Relaxed structures from a DFT study of the reaction MoO2Cl2* → MoOCl2* + O* on Mo(110) precovered with 8.0 Cl per nm²

They can include metastable forms and reference structures, such as a clean host or a free molecule. Learned potentials proposed many of the starting structures, and made any amorphous part.

A slab (Cl9Mo64), relaxed in rev-vdW-DF2 with the first 32 atoms held:
73
Lattice="10.9074 0 0 -3.6358 10.2836 0 0 0 25" pbc="T T F"
Mo 0 0 6
Mo 2.727 0 6
Mo 5.454 0 6
Mo 8.181 0 6
Mo -0.909 2.571 6
Mo 1.818 2.571 6
Mo 4.545 2.571 6
Mo 7.272 2.571 6
Mo -1.818 5.142 6
Mo 0.909 5.142 6
Mo 3.636 5.142 6
Mo 6.363 5.142 6
Mo -2.727 7.713 6
Mo 0 7.713 6
Mo 2.727 7.713 6
Mo 5.454 7.713 6
Mo 0.909 1.285 8.226
Mo 3.636 1.285 8.226
Mo 6.363 1.285 8.226
Mo 9.089 1.285 8.226
Mo 0 3.856 8.226
Mo 2.727 3.856 8.226
Mo 5.454 3.856 8.226
Mo 8.181 3.856 8.226
Mo -0.909 6.427 8.226
Mo 1.818 6.427 8.226
Mo 4.545 6.427 8.226
Mo 7.272 6.427 8.226
Mo -1.818 8.998 8.226
Mo 0.909 8.998 8.226
Mo 3.636 8.998 8.226
Mo 6.363 8.998 8.226
Mo 5.454 0.016 10.447
Mo 8.195 0.016 10.438
Mo 10.895 0.006 10.413
Mo 10.004 2.542 10.439
Mo 7.281 2.568 10.379
Mo 0.898 5.137 10.433
Mo 2.746 7.71 10.43
Mo 2.719 0.003 10.485
Mo 1.832 2.561 10.476
Mo 4.533 2.572 10.509
Mo 9.09 5.135 10.466
Mo 3.63 5.157 10.486
Mo 6.338 5.17 10.518
Mo -2.711 7.691 10.507
Mo 0.011 7.702 10.501
Mo 5.454 7.715 10.487
Mo 0.037 3.897 12.504
Mo 3.567 8.982 12.509
Mo 6.388 1.254 12.643
Mo 8.976 1.373 12.579
Mo 5.559 3.788 12.557
Mo 8.216 3.824 12.623
Mo 1.838 6.383 12.625
Mo 7.283 6.445 12.623
Mo -1.897 9.044 12.592
Mo 0.837 8.973 12.618
Mo 0.913 1.229 12.696
Mo 3.649 1.254 12.68
Mo 2.759 3.886 12.683
Mo 6.412 9.034 12.676
Mo -0.885 6.401 12.903
Mo 4.5 6.45 12.878
Cl 10.12 0.583 14.574
Cl 2.264 2.101 14.607
Cl 4.447 4.566 14.617
Cl 0.636 5.219 14.592
Cl 8.371 5.264 14.609
Cl 6.15 7.47 14.607
Cl 2.984 7.651 14.57
Cl -0.735 8.297 14.627
Cl 5.187 0.718 14.698
